Relaxed structures from a DFT study of N on O's site in amorphous In-Ga-Zn oxide (In:Ga:Zn = 1:1:2)

They can include metastable forms and reference structures, such as a clean host or a free molecule. Learned potentials proposed many of the starting structures, and made any amorphous part.

A periodic cell (Ga18In18NO89Zn36, charge +1), relaxed in r2SCAN:
162
Lattice="12.8108 0 0 0 12.8108 0 0 0 12.8108" pbc="T T T"
Ga 1.481 0.23 0.009
Zn 0.266 4.369 0.148
Zn 7.616 3.569 0.163
O 8.744 10.323 0.423
O 11.908 5.913 0.463
Zn 7.315 7.042 0.46
O 3.747 9.114 0.462
Ga 3.271 3.221 0.564
O 2.092 4.672 0.636
Ga 9.174 12.109 0.624
O 2.444 1.613 0.73
O 6.648 5.2 0.669
Zn 1.779 8.551 0.704
In 4.262 11.325 0.714
O 5.021 0.528 0.875
O 12.075 2.78 0.953
Zn 7.016 10.053 1.063
Ga 6.771 0.78 1.191
Ga 11.351 9.793 1.371
O 0.518 12.534 1.508
Ga 10.502 3.6 1.551
O 4.347 6.199 1.591
O 7.137 2.534 1.767
O 6.735 8.221 1.816
Zn 4.702 8.127 1.878
In 11.537 0.642 1.993
Ga 2.588 5.779 2.019
O 10.647 8.216 2.024
O 0.384 9.551 2.012
O 4.321 3.359 2.072
O 10.612 11.364 2.126
O 8.136 12.664 2.129
Zn 3.618 0.921 2.217
O 9.97 1.99 2.221
O 1.795 7.401 2.225
O 5.798 10.91 2.168
Zn 11.339 6.39 2.276
O 3.212 11.721 2.501
In 5.778 4.812 2.647
O 10.121 4.944 2.722
In 1.268 11.213 2.957
In 8.346 1.877 3.391
Zn 9.143 11.455 3.418
Ga 0.632 8.232 3.534
O 2.316 4.813 3.554
Zn 4.671 10.875 3.641
Zn 3.445 3.302 3.827
O 4.79 8.754 3.787
O 12.625 6.464 3.881
In 6.932 8.259 3.946
Zn 10.174 8.375 3.887
O 2.971 1.476 4.005
O 11.901 0.591 4.052
N 6.977 6.091 4.12
O 8.665 9.676 4.127
Zn 8.836 5.239 4.197
O 6.195 1.062 4.398
Ga 0.801 4.992 4.497
O 1.979 9.221 4.457
O 0.037 3.334 4.648
O 11.99 8.917 4.572
O 8.946 0.256 4.655
In 0.937 1.267 4.664
O 5.052 3.915 4.684
O 1.339 12.001 4.825
O 8.324 3.349 4.952
O 9.78 6.794 4.977
Ga 3.509 8.328 5.046
Zn 4.348 0.703 5.212
Zn 6.427 2.876 5.435
O 4.345 11.564 5.383
Zn 10.73 0.198 5.544
O 3.278 6.632 5.519
Ga 7.348 0.229 5.584
O 6.609 5.941 5.596
O 10.404 11.025 5.849
Zn 4.726 5.425 5.853
In 11.552 6.543 6.008
O 6.921 8.945 5.965
Ga 8.625 10.145 5.993
Ga 11.755 9.811 6.162
In 2.364 10.834 6.159
O 0.647 5.48 6.312
O 7.391 11.466 6.423
Zn 5.567 10.419 6.534
O 0.989 1.644 6.671
In 12.308 3.223 6.67
O 3.796 9.312 6.657
O 10.598 1.774 6.84
O 7.145 1.568 6.867
Zn 8.849 2.666 6.863
Zn 6.996 7.327 7.018
O 0.448 10.349 7.037
O 4.168 1.321 7.074
Zn 2.243 6.211 7.143
O 11.254 8.266 7.172
O 11.076 4.991 7.424
O 3.844 4.915 7.58
Zn 2.306 0.949 7.83
O 8.955 9.743 7.78
Zn 3.868 3.087 7.993
O 2.341 11.806 8.237
Zn 9.377 5.266 8.336
O 5.588 11.262 8.323
In 5.822 0.712 8.38
O 8.216 3.77 8.351
O 8.525 7.009 8.353
Ga 9.909 8.32 8.432
O 5.643 7.451 8.489
Zn 4 8.563 8.458
O 2.46 7.393 8.626
Ga 0.522 11.319 8.583
Zn 11.226 1.376 8.682
O 12.527 2.939 8.716
In 7.714 10.906 8.959
O 12.035 12.503 9.006
O 5.461 2.697 9.143
Zn 4.542 5.879 9.121
O 2.659 2.168 9.372
Zn 3.957 11.457 9.424
In 12.174 4.807 9.542
O 7.423 0.035 9.603
Ga 6.906 3.682 9.663
In 7.145 7.298 10.096
O 10.586 8.341 10.122
Zn 0.962 2.267 10.186
O 10.196 5.086 10.207
O 6.234 5.334 10.222
O 0.165 6.563 10.168
O 3.784 9.613 10.207
O 0.359 10.403 10.185
O 4.698 0.223 10.313
O 7.582 9.316 10.274
O 10.374 1.711 10.431
Ga 1.939 6.985 10.365
O 9.613 11.407 10.516
Zn 4.2 2.074 10.655
Zn 8.899 0.506 10.784
Zn 9.514 3.373 10.849
O 3.465 6.072 10.774
Zn 12.383 8.569 10.827
O 7.66 2.917 11.145
Zn 2.041 10.18 11.138
In 11.638 11.808 11.053
O 12.785 3.591 11.221
Zn 6.241 12.369 11.285
O 0.343 0.675 11.435
In 9.357 9.464 11.451
O 1.441 8.343 11.632
Ga 4.839 9.102 11.677
O 5.787 7.54 11.824
O 8.651 7.289 11.918
Zn 11.673 1.966 11.987
O 4.377 3.46 11.951
In 4.942 5.51 12.134
In 10.266 6.03 12.083
O 5.774 10.638 12.147
O 11.446 9.862 12.32
O 2.538 11.617 12.298
O 7.712 0.219 12.425
O 10.691 0.15 12.745
O 9.566 4.102 12.8

A periodic cell (Ga18In18NO89Zn36, charge +1), relaxed in HSE06:
162
Lattice="12.8108 0 0 0 12.8108 0 0 0 12.8108" pbc="T T T"
Ga 1.493 0.238 0.022
O 9.544 4.08 0
Zn 0.26 4.366 0.149
Zn 7.588 3.568 0.179
O 11.875 5.898 0.448
O 8.751 10.314 0.407
Zn 7.303 7.046 0.452
O 3.743 9.12 0.457
Ga 3.28 3.239 0.575
Ga 9.194 12.093 0.613
O 2.472 1.619 0.72
O 2.084 4.669 0.657
O 6.616 5.208 0.683
Zn 1.779 8.548 0.705
In 4.266 11.327 0.705
O 5.035 0.509 0.883
O 12.063 2.784 0.953
Zn 7.018 10.051 1.049
Ga 6.788 0.747 1.178
Ga 11.364 9.785 1.374
O 0.532 12.565 1.526
Ga 10.493 3.589 1.553
O 4.328 6.227 1.632
O 7.161 2.482 1.753
O 6.739 8.222 1.821
Zn 4.705 8.15 1.882
In 11.537 0.634 2.003
Ga 2.574 5.782 2.034
O 10.67 8.216 2.038
O 0.394 9.57 2.024
O 4.336 3.404 2.07
O 10.625 11.354 2.125
O 8.15 12.635 2.113
Zn 3.613 0.909 2.213
O 1.762 7.395 2.217
O 5.784 10.891 2.151
O 9.992 1.984 2.251
Zn 11.344 6.381 2.272
O 3.204 11.716 2.481
In 5.741 4.888 2.668
O 10.106 4.942 2.703
In 1.267 11.229 2.95
In 8.35 1.865 3.378
Zn 9.149 11.44 3.408
Ga 0.627 8.236 3.538
O 2.296 4.814 3.563
Zn 4.648 10.866 3.622
Zn 3.448 3.311 3.814
O 4.792 8.759 3.799
O 12.621 6.468 3.88
In 6.928 8.262 3.945
Zn 10.188 8.367 3.898
O 2.964 1.486 4.002
O 11.917 0.598 4.055
N 6.966 6.107 4.138
O 8.665 9.662 4.13
Zn 8.835 5.242 4.19
O 6.187 1.057 4.41
Ga 0.787 5.004 4.51
O 1.98 9.212 4.462
O 8.938 0.254 4.643
O 11.997 8.924 4.58
In 0.94 1.268 4.678
O 0.041 3.343 4.687
O 5.051 3.929 4.678
O 1.351 12.003 4.813
O 8.318 3.333 4.933
O 9.803 6.777 4.981
Ga 3.509 8.332 5.051
Zn 4.336 0.697 5.218
Zn 6.427 2.868 5.397
O 4.321 11.558 5.367
Zn 10.725 0.206 5.533
O 3.296 6.641 5.525
Ga 7.35 0.234 5.582
O 6.605 5.96 5.579
O 10.396 11.023 5.849
Zn 4.728 5.419 5.864
In 11.549 6.541 6.031
O 6.915 8.945 5.953
Ga 8.618 10.15 5.982
In 2.346 10.827 6.149
Ga 11.747 9.813 6.163
O 0.639 5.522 6.31
O 7.376 11.462 6.393
Zn 5.551 10.428 6.503
O 0.983 1.639 6.675
In 12.295 3.21 6.683
O 3.776 9.323 6.656
O 10.593 1.777 6.849
O 7.149 1.558 6.869
Zn 8.837 2.67 6.86
Zn 6.998 7.336 7.02
O 0.435 10.364 7.034
O 4.18 1.316 7.082
Zn 2.251 6.214 7.136
O 11.236 8.273 7.168
O 11.085 4.989 7.437
O 3.85 4.91 7.587
Zn 2.316 0.95 7.827
O 8.936 9.749 7.769
Zn 3.874 3.084 8.008
O 2.336 11.803 8.224
O 8.21 3.786 8.347
O 5.582 11.261 8.301
In 5.838 0.721 8.384
Zn 9.387 5.271 8.357
O 8.527 7.016 8.363
Ga 9.897 8.337 8.432
O 5.65 7.473 8.496
Zn 4 8.582 8.458
O 2.502 7.366 8.644
Ga 0.524 11.322 8.584
Zn 11.228 1.373 8.693
O 12.528 2.948 8.718
In 7.653 10.87 8.92
O 12.063 12.516 9.029
O 5.473 2.696 9.141
Zn 4.519 5.912 9.119
O 2.662 2.164 9.376
Zn 3.958 11.472 9.408
In 12.171 4.798 9.563
O 7.436 12.799 9.583
Ga 6.901 3.704 9.654
O 0.182 6.549 10.144
In 7.142 7.31 10.095
O 10.587 8.361 10.111
Zn 0.963 2.264 10.186
O 10.201 5.068 10.225
O 6.229 5.353 10.211
O 3.785 9.631 10.209
O 0.368 10.406 10.184
O 4.722 0.227 10.297
O 7.609 9.316 10.264
O 10.364 1.708 10.44
Ga 1.943 6.977 10.373
O 9.671 11.4 10.542
Zn 4.21 2.078 10.651
Zn 8.924 0.45 10.763
O 3.464 6.071 10.798
Zn 12.386 8.567 10.819
Zn 9.487 3.354 10.859
O 7.629 2.954 11.146
Zn 2.043 10.178 11.143
In 11.67 11.803 11.069
O 12.791 3.585 11.221
Zn 6.257 12.356 11.275
In 9.377 9.473 11.441
O 0.354 0.67 11.451
O 1.444 8.337 11.627
Ga 4.827 9.102 11.679
O 5.782 7.546 11.814
O 8.649 7.278 11.913
Zn 11.678 1.956 11.992
O 4.37 3.47 11.953
In 4.961 5.502 12.109
In 10.226 5.993 12.1
O 5.767 10.632 12.138
O 11.463 9.855 12.328
O 2.538 11.621 12.307
O 7.729 0.2 12.412
O 10.713 0.141 12.763

A periodic cell (Ga18In18O90Zn36), relaxed in r2SCAN:
162
Lattice="12.8108 0 0 0 12.8108 0 0 0 12.8108" pbc="T T T"
Zn 0.261 4.376 0.148
O 6.793 5.197 0.273
O 11.957 5.959 0.366
Ga 3.226 3.228 0.535
Zn 7.342 7.089 0.539
O 3.838 9.084 0.475
O 8.682 10.303 0.636
O 2.462 1.6 0.666
O 2.058 4.649 0.732
Zn 1.889 8.556 0.708
In 4.349 11.276 0.738
Ga 9.133 12.095 0.786
O 12.085 2.72 0.946
O 5.069 0.453 0.962
Ga 6.8 0.822 1.152
O 4.471 6.037 1.395
Ga 11.408 9.824 1.382
Ga 10.494 3.528 1.489
O 0.54 12.556 1.524
O 7.146 2.628 1.617
In 11.555 0.7 1.985
In 5.91 4.436 2.015
Ga 2.739 5.821 2.012
O 10.736 8.214 1.992
Zn 4.969 8.431 1.962
O 0.422 9.563 2.022
O 4.277 3.174 2.105
Zn 3.624 0.996 2.212
O 9.876 1.991 2.226
Zn 11.506 6.406 2.197
O 1.862 7.401 2.209
O 6.982 7.944 2.181
Zn 7.605 9.883 2.212
O 10.7 11.399 2.174
O 8.02 12.688 2.199
O 5.72 10.408 2.296
O 3.307 11.788 2.494
O 10.288 4.946 2.58
In 1.368 11.228 2.914
In 8.237 1.793 3.426
O 7.069 5.22 3.513
Ga 0.66 8.246 3.507
O 2.538 4.936 3.616
Zn 4.849 11.239 3.694
O 12.714 6.459 3.831
O 4.742 8.009 3.84
Zn 10.099 8.298 3.799
Zn 9.87 11.464 3.905
O 11.897 0.822 4.032
O 3.001 1.545 4.014
Zn 3.597 3.379 3.956
O 8.813 9.773 3.99
Zn 9.089 4.998 4.058
In 6.653 7.191 4.194
O 6.268 1.01 4.296
O 2.004 9.309 4.374
Ga 0.99 5.112 4.547
O 11.982 8.772 4.629
O 9.042 0.306 4.735
In 0.99 1.323 4.655
O 0.25 3.43 4.66
O 9.704 6.683 4.833
O 1.21 12.018 4.774
O 8.399 3.339 4.98
Ga 3.431 8.315 5.045
Zn 4.499 0.966 5.225
Zn 6.649 4.116 5.278
O 4.195 11.759 5.355
Ga 7.367 0.148 5.521
O 4.772 3.646 5.471
Zn 10.854 0.427 5.635
O 2.889 6.726 5.672
O 6.997 11.204 5.731
O 10.678 11.24 5.711
O 7.077 8.466 5.774
Ga 8.242 9.864 5.782
In 11.501 6.646 5.93
Zn 4.334 5.535 5.993
O 6.23 5.93 5.982
Ga 11.78 9.862 6.124
In 2.309 10.932 6.119
O 0.543 5.519 6.344
In 12.367 3.337 6.64
O 3.803 9.382 6.6
Zn 5.333 10.658 6.564
O 0.923 1.608 6.693
O 10.648 1.937 6.871
Zn 8.764 2.555 6.853
O 7.412 1.145 7.036
O 4.182 1.271 7.117
O 11.085 8.364 7.098
O 0.484 10.296 7.06
Zn 6.821 7.268 7.244
O 11.04 5.131 7.406
Zn 1.991 6.31 7.357
Zn 4.146 3.182 7.508
O 8.811 9.902 7.582
O 3.54 4.978 7.769
Zn 2.318 1.054 7.869
O 8.13 3.892 8.15
Zn 9.329 5.362 8.242
O 2.351 11.841 8.223
O 5.671 11.326 8.331
In 5.875 0.772 8.414
O 8.474 7.106 8.416
Ga 9.782 8.498 8.395
Zn 3.893 8.664 8.461
Ga 0.542 11.34 8.576
Zn 11.334 1.417 8.65
O 12.534 3.064 8.693
O 2.287 7.616 8.686
O 5.526 7.594 8.668
O 5.444 2.817 9.005
O 12.008 12.49 8.97
Zn 4.489 5.931 9.124
In 7.778 10.974 9.05
O 2.575 2.157 9.432
Ga 6.903 3.772 9.528
In 12.124 4.918 9.493
Zn 3.987 11.552 9.46
O 7.431 0.073 9.703
O 6.21 5.393 10.14
O 10.512 8.544 10.063
Zn 0.94 2.402 10.215
O 10.133 5.158 10.151
O 0.095 6.652 10.191
In 7.161 7.34 10.179
O 3.755 9.696 10.201
O 0.349 10.442 10.19
O 4.709 0.355 10.277
O 7.626 9.349 10.287
O 10.428 1.694 10.401
Ga 1.874 7.095 10.412
Zn 4.152 2.243 10.518
O 9.583 11.41 10.548
Zn 9.595 3.381 10.67
O 3.399 6.173 10.773
Zn 12.314 8.641 10.799
Zn 8.932 0.536 10.851
O 7.732 2.905 10.912
In 11.613 11.828 11.049
Zn 2.031 10.226 11.138
O 12.694 3.654 11.217
Zn 6.228 12.472 11.299
O 0.302 0.648 11.454
Ga 4.881 9.176 11.641
In 9.305 9.512 11.592
O 1.394 8.415 11.678
O 5.834 7.62 11.869
Zn 11.664 1.952 11.976
O 4.388 3.513 11.969
O 8.688 7.34 11.975
O 5.668 10.777 12.011
In 4.918 5.606 12.055
In 10.258 6.015 12.075
O 11.413 9.903 12.335
O 7.748 0.272 12.443
O 2.54 11.58 12.376
Zn 7.733 3.512 12.723
O 9.655 4.028 12.689
O 10.621 0.137 12.788
Ga 1.482 0.21 12.807

A periodic cell (Ga18In18NO89Zn36, net moment 1 μB), relaxed in r2SCAN:
162
Lattice="12.8108 0 0 0 12.8108 0 0 0 12.8108" pbc="T T T"
Zn 0.237 4.349 0.171
O 6.735 5.175 0.296
O 11.946 5.945 0.354
Ga 3.21 3.208 0.542
Zn 7.292 7.07 0.513
O 3.806 9.082 0.456
O 8.67 10.317 0.617
O 2.417 1.594 0.697
O 2.036 4.631 0.743
Zn 1.878 8.54 0.71
In 4.319 11.275 0.714
Ga 9.089 12.104 0.753
O 5.029 0.463 0.93
O 12.045 2.691 0.953
Ga 6.76 0.822 1.122
O 4.432 6.062 1.402
Ga 11.407 9.823 1.398
Ga 10.464 3.503 1.521
O 0.517 12.511 1.507
O 7.111 2.618 1.62
In 11.535 0.673 1.948
Zn 4.931 8.402 1.935
Ga 2.712 5.801 2.02
O 10.742 8.209 1.998
O 4.276 3.18 2.098
In 5.881 4.481 2.086
O 6.913 7.968 2.103
O 0.41 9.543 2.06
Zn 3.606 0.975 2.213
Zn 11.504 6.406 2.187
O 1.892 7.41 2.233
Zn 7.567 9.89 2.17
O 5.692 10.432 2.221
O 10.701 11.394 2.187
O 7.994 12.705 2.173
O 9.895 1.994 2.357
O 3.28 11.775 2.48
O 10.315 4.935 2.599
In 1.348 11.218 2.929
In 8.149 1.785 3.408
N 7.135 5.369 3.516
Ga 0.667 8.215 3.53
O 2.535 4.891 3.618
Zn 4.808 11.143 3.664
O 12.735 6.412 3.785
Zn 10.054 8.314 3.791
O 8.682 9.719 3.84
O 4.805 8.205 3.883
Zn 9.793 11.404 3.869
O 11.97 0.722 3.989
O 3.036 1.538 4.023
Zn 3.644 3.364 3.964
Zn 9.06 5.054 4.02
In 6.728 7.369 4.193
O 6.293 0.959 4.329
O 1.988 9.308 4.404
Ga 0.96 5.045 4.496
O 0.196 3.378 4.647
O 9.059 0.279 4.709
In 1.031 1.321 4.679
O 11.995 8.659 4.694
O 9.749 6.688 4.846
O 1.284 12.039 4.78
O 8.388 3.31 4.986
Ga 3.441 8.336 5.054
Zn 4.511 0.881 5.213
Zn 10.74 0.965 5.345
Zn 6.708 4.167 5.333
O 4.243 11.692 5.343
O 4.831 3.673 5.457
Ga 7.401 0.126 5.566
O 2.922 6.729 5.64
O 10.256 10.733 5.689
O 7.259 8.507 5.826
Ga 8.487 9.913 5.837
In 11.521 6.619 5.935
O 7.139 11.189 5.883
Zn 4.371 5.559 5.977
O 6.261 5.969 5.963
In 2.311 10.91 6.136
Ga 11.694 9.727 6.186
O 0.573 5.473 6.308
Zn 5.414 10.594 6.534
O 3.812 9.38 6.621
O 0.95 1.651 6.702
In 12.431 3.391 6.689
O 10.619 2.059 6.876
Zn 8.708 2.606 6.888
O 0.379 10.379 7
O 7.413 1.165 7.051
O 4.179 1.253 7.093
Zn 6.898 7.295 7.247
O 11.143 8.251 7.236
Zn 2.016 6.289 7.321
O 11.081 5.12 7.442
Zn 4.187 3.171 7.452
O 3.559 4.961 7.734
O 8.81 9.8 7.753
Zn 2.328 1.043 7.876
O 8.069 3.944 8.14
O 2.316 11.819 8.207
Zn 9.366 5.328 8.272
O 5.632 11.296 8.326
In 5.861 0.742 8.406
O 8.482 7.047 8.483
Ga 9.802 8.424 8.493
Zn 3.905 8.639 8.461
Zn 11.31 1.414 8.628
O 5.54 7.564 8.636
Ga 0.497 11.342 8.561
O 12.529 3.03 8.727
O 2.285 7.596 8.658
O 5.43 2.796 8.988
O 11.981 12.5 8.981
Zn 4.483 5.91 9.113
In 7.71 10.906 9.078
O 2.549 2.12 9.447
Zn 3.965 11.526 9.45
Ga 6.87 3.769 9.536
In 12.133 4.883 9.547
O 7.414 0.029 9.688
Zn 0.916 2.335 10.24
O 10.135 5.11 10.178
O 6.169 5.372 10.164
O 0.099 6.629 10.196
In 7.134 7.312 10.193
O 10.507 8.448 10.173
O 3.733 9.67 10.19
O 0.324 10.423 10.167
O 4.688 0.342 10.254
O 10.397 1.677 10.386
Ga 1.867 7.088 10.39
O 7.561 9.325 10.375
Zn 4.135 2.232 10.504
O 9.578 11.382 10.579
Zn 9.565 3.352 10.717
Zn 8.919 0.496 10.817
O 3.378 6.147 10.75
O 7.697 2.902 10.917
Zn 12.313 8.62 10.854
Zn 2.01 10.215 11.119
In 11.6 11.806 11.056
O 12.688 3.612 11.246
Zn 6.202 12.466 11.283
O 0.273 0.629 11.464
Ga 4.866 9.166 11.633
In 9.287 9.488 11.615
O 1.386 8.403 11.675
O 5.783 7.591 11.862
Zn 11.629 1.938 11.97
O 4.348 3.495 11.96
O 8.653 7.299 11.982
O 5.631 10.778 11.985
In 4.868 5.586 12.066
In 10.233 5.999 12.088
O 2.526 11.584 12.338
O 7.72 0.277 12.419
O 11.427 9.914 12.356
Zn 7.679 3.511 12.731
O 9.614 4.006 12.725
Ga 1.466 0.195 12.81
O 10.587 0.154 12.796

A periodic cell (Ga18In18NO89Zn36, net moment 1 μB), relaxed in HSE06:
162
Lattice="12.8108 0 0 0 12.8108 0 0 0 12.8108" pbc="T T T"
Ga 1.465 0.191 0.008
O 10.594 0.154 -0.001
Zn 0.208 4.346 0.173
O 6.723 5.173 0.293
O 11.899 5.934 0.328
Ga 3.198 3.221 0.547
Zn 7.26 7.075 0.502
O 3.816 9.103 0.457
O 8.68 10.327 0.605
O 2.427 1.594 0.675
Zn 1.899 8.535 0.702
In 4.316 11.295 0.699
O 2.004 4.616 0.766
Ga 9.097 12.109 0.751
O 5.04 0.459 0.941
O 12.021 2.684 0.96
Ga 6.767 0.818 1.121
O 4.413 6 1.379
Ga 11.416 9.827 1.406
Ga 10.443 3.487 1.526
O 0.521 12.526 1.521
O 7.106 2.61 1.628
In 11.536 0.674 1.956
Ga 2.7 5.796 2.022
O 10.757 8.223 2.02
Zn 4.948 8.498 1.961
O 4.27 3.174 2.099
In 5.868 4.472 2.069
O 6.901 7.979 2.1
O 0.414 9.553 2.083
Zn 3.595 0.984 2.204
Zn 11.482 6.4 2.168
O 1.933 7.428 2.232
Zn 7.582 9.892 2.167
O 5.701 10.466 2.208
O 10.715 11.398 2.194
O 8.002 12.709 2.167
O 9.895 1.987 2.386
O 3.27 11.776 2.461
O 10.276 4.935 2.569
In 1.349 11.229 2.929
In 8.142 1.769 3.412
N 7.126 5.383 3.48
Ga 0.677 8.209 3.527
O 2.516 4.896 3.623
Zn 4.801 11.181 3.646
O 12.757 6.412 3.71
Zn 10.071 8.302 3.813
O 8.696 9.716 3.832
O 4.821 8.254 3.903
Zn 9.798 11.393 3.872
O 11.986 0.743 3.986
O 3.023 1.538 4.026
Zn 3.62 3.368 3.959
Zn 9.062 5.042 4.031
In 6.711 7.364 4.18
O 6.305 0.948 4.347
O 1.988 9.309 4.41
Ga 0.925 5.048 4.472
O 9.063 0.272 4.715
In 1.032 1.323 4.694
O 0.182 3.384 4.67
O 12.023 8.608 4.741
O 9.795 6.658 4.85
O 1.285 12.041 4.775
O 8.371 3.302 4.977
Ga 3.444 8.354 5.06
Zn 4.507 0.894 5.221
Zn 10.737 0.993 5.325
O 4.224 11.703 5.331
Zn 6.693 4.137 5.357
O 4.818 3.657 5.453
Ga 7.412 0.108 5.574
O 2.956 6.743 5.638
O 10.26 10.695 5.685
O 7.329 8.453 5.8
Ga 8.486 9.901 5.83
O 6.266 5.958 5.931
O 7.133 11.169 5.865
Zn 4.379 5.549 5.978
In 11.519 6.627 5.979
In 2.297 10.912 6.13
Ga 11.698 9.708 6.201
O 0.559 5.509 6.279
Zn 5.389 10.639 6.531
O 3.797 9.405 6.622
O 0.972 1.68 6.7
In 12.437 3.404 6.702
O 10.63 2.07 6.871
Zn 8.71 2.598 6.89
O 0.373 10.388 7
O 7.425 1.143 7.059
O 4.199 1.247 7.108
Zn 6.909 7.272 7.232
Zn 2.029 6.291 7.296
O 11.132 8.255 7.264
Zn 4.193 3.171 7.458
O 11.1 5.123 7.471
O 3.566 4.963 7.73
O 8.796 9.805 7.754
Zn 2.34 1.044 7.88
O 8.071 3.949 8.135
O 2.31 11.82 8.199
Zn 9.375 5.329 8.294
O 5.637 11.308 8.323
In 5.879 0.752 8.418
O 8.481 7.047 8.499
Ga 9.785 8.435 8.508
Zn 3.907 8.647 8.457
Zn 11.314 1.416 8.627
O 5.547 7.571 8.622
Ga 0.498 11.343 8.562
O 12.533 3.041 8.728
O 2.306 7.579 8.658
O 5.443 2.8 8.984
O 11.998 12.507 8.991
Zn 4.471 5.928 9.116
In 7.685 10.889 9.068
Zn 3.972 11.541 9.444
O 2.55 2.117 9.455
Ga 6.867 3.789 9.527
In 12.127 4.87 9.577
O 7.427 0.001 9.683
O 4.709 0.351 10.248
Zn 0.913 2.324 10.239
O 10.136 5.091 10.195
O 6.167 5.387 10.156
O 0.115 6.613 10.175
In 7.119 7.325 10.185
O 10.502 8.46 10.179
O 3.736 9.684 10.188
O 0.325 10.422 10.164
O 10.392 1.673 10.384
Ga 1.871 7.08 10.382
O 7.58 9.324 10.373
Zn 4.139 2.239 10.5
O 9.611 11.372 10.591
Zn 9.544 3.333 10.72
Zn 8.938 0.457 10.811
O 3.376 6.145 10.758
O 7.675 2.92 10.909
Zn 12.314 8.611 10.851
Zn 2.008 10.209 11.117
In 11.616 11.795 11.06
O 12.685 3.595 11.249
Zn 6.217 12.469 11.282
O 0.269 0.612 11.476
Ga 4.858 9.176 11.634
In 9.298 9.491 11.616
O 1.394 8.393 11.669
O 5.769 7.598 11.844
Zn 11.627 1.921 11.975
O 4.329 3.506 11.964
O 8.643 7.296 11.986
O 5.619 10.787 11.976
In 4.865 5.583 12.06
In 10.177 5.964 12.102
O 2.519 11.583 12.339
O 7.728 0.285 12.42
O 11.44 9.916 12.367
Zn 7.659 3.505 12.729
O 9.594 3.976 12.728

A periodic cell (Ga18In18NO89Zn36, charge -1), relaxed in r2SCAN:
162
Lattice="12.8108 0 0 0 12.8108 0 0 0 12.8108" pbc="T T T"
Zn 0.24 4.347 0.173
O 6.739 5.176 0.232
O 11.961 5.95 0.357
Ga 3.225 3.222 0.538
Zn 7.296 7.054 0.539
O 3.81 9.089 0.467
O 8.687 10.308 0.63
O 2.432 1.605 0.686
O 2.039 4.635 0.735
Zn 1.885 8.549 0.714
In 4.323 11.274 0.724
Ga 9.092 12.097 0.764
O 5.04 0.461 0.923
O 12.058 2.677 0.946
Ga 6.773 0.813 1.131
O 4.428 6.078 1.367
Ga 11.417 9.82 1.401
Ga 10.48 3.488 1.525
O 0.529 12.526 1.51
O 7.121 2.6 1.615
In 11.54 0.67 1.945
Ga 2.722 5.809 2.009
O 10.768 8.198 1.992
Zn 4.947 8.406 1.951
O 4.299 3.198 2.08
In 5.922 4.52 2.07
O 6.91 7.975 2.11
O 0.426 9.554 2.055
Zn 3.625 0.995 2.206
Zn 11.535 6.395 2.202
O 1.879 7.407 2.227
Zn 7.567 9.873 2.186
O 5.691 10.442 2.239
O 10.727 11.393 2.194
O 8.002 12.696 2.183
O 9.89 1.975 2.337
O 3.286 11.794 2.485
O 10.39 4.903 2.621
In 1.358 11.229 2.927
In 8.147 1.814 3.422
Ga 0.67 8.225 3.534
O 2.549 4.898 3.603
N 7.091 5.275 3.557
Zn 4.826 11.187 3.675
O 12.757 6.423 3.815
Zn 10.042 8.305 3.774
O 8.713 9.741 3.823
Zn 9.006 5.066 3.924
O 4.798 8.154 3.889
Zn 9.811 11.413 3.875
O 11.975 0.754 3.986
O 3.043 1.55 4.013
Zn 3.678 3.381 3.951
In 6.696 7.232 4.21
O 6.278 0.925 4.317
O 1.998 9.308 4.407
Ga 1.002 5.067 4.526
O 9.061 0.274 4.703
In 1.043 1.333 4.678
O 0.237 3.395 4.66
O 11.995 8.685 4.674
O 9.764 6.673 4.803
O 1.276 12.043 4.78
O 8.406 3.268 5.004
Ga 3.442 8.314 5.058
Zn 4.511 0.905 5.224
Zn 6.666 4.236 5.211
Zn 10.726 1.001 5.33
O 4.23 11.703 5.353
O 4.785 3.651 5.501
Ga 7.401 0.108 5.552
O 2.886 6.714 5.647
O 10.248 10.736 5.704
O 7.291 8.463 5.778
Ga 8.478 9.892 5.808
In 11.507 6.604 5.918
O 7.125 11.166 5.854
Zn 4.353 5.557 6.024
O 6.207 5.965 6.13
In 2.307 10.903 6.129
Ga 11.687 9.727 6.178
O 0.565 5.472 6.332
Zn 5.404 10.599 6.532
O 3.812 9.372 6.618
O 0.948 1.645 6.704
In 12.429 3.392 6.689
O 10.626 2.065 6.878
Zn 8.68 2.611 6.863
O 0.372 10.379 6.998
O 7.421 1.126 7.052
O 4.177 1.24 7.108
O 11.134 8.245 7.22
Zn 2.001 6.296 7.349
Zn 6.874 7.349 7.269
Zn 4.201 3.18 7.439
O 11.074 5.13 7.452
O 8.784 9.786 7.739
O 3.515 4.959 7.78
Zn 2.328 1.041 7.875
O 2.316 11.81 8.204
O 8.181 3.852 8.269
Zn 9.356 5.34 8.275
O 5.634 11.289 8.326
In 5.866 0.737 8.404
O 8.481 7.052 8.495
Ga 9.798 8.427 8.483
Zn 3.895 8.658 8.473
Zn 11.301 1.419 8.622
Ga 0.495 11.344 8.558
O 12.527 3.038 8.729
O 2.26 7.638 8.657
O 5.537 7.622 8.69
O 5.433 2.794 8.981
O 11.986 12.509 8.984
Zn 4.506 5.933 9.092
In 7.716 10.905 9.078
Zn 3.964 11.532 9.448
O 2.537 2.084 9.466
In 12.125 4.892 9.545
Ga 6.867 3.755 9.559
O 7.414 0.024 9.694
O 6.176 5.378 10.136
Zn 0.906 2.341 10.242
O 10.137 5.127 10.196
O 0.103 6.635 10.195
In 7.146 7.318 10.212
O 10.513 8.473 10.158
O 3.724 9.687 10.204
O 0.325 10.429 10.166
O 4.694 0.34 10.255
O 10.389 1.687 10.384
Ga 1.87 7.103 10.387
O 7.576 9.332 10.384
Zn 4.132 2.228 10.496
O 9.585 11.384 10.575
Zn 9.525 3.362 10.657
O 3.388 6.178 10.735
Zn 8.918 0.497 10.827
O 7.676 2.874 10.947
Zn 12.314 8.619 10.852
Zn 2.005 10.226 11.127
In 11.602 11.811 11.059
O 12.686 3.622 11.244
Zn 6.203 12.463 11.289
O 0.267 0.634 11.471
Ga 4.864 9.166 11.637
In 9.297 9.489 11.621
O 1.385 8.411 11.679
O 4.334 3.505 11.934
O 5.788 7.6 11.864
Zn 11.613 1.951 11.962
In 4.87 5.593 12.048
O 8.665 7.304 12.001
O 5.632 10.776 11.992
In 10.23 5.982 12.117
O 2.526 11.591 12.347
O 7.726 0.255 12.425
O 11.437 9.914 12.357
O 9.627 3.991 12.73
O 10.587 0.145 12.795
Ga 1.471 0.21 12.809
Zn 7.695 3.502 12.751
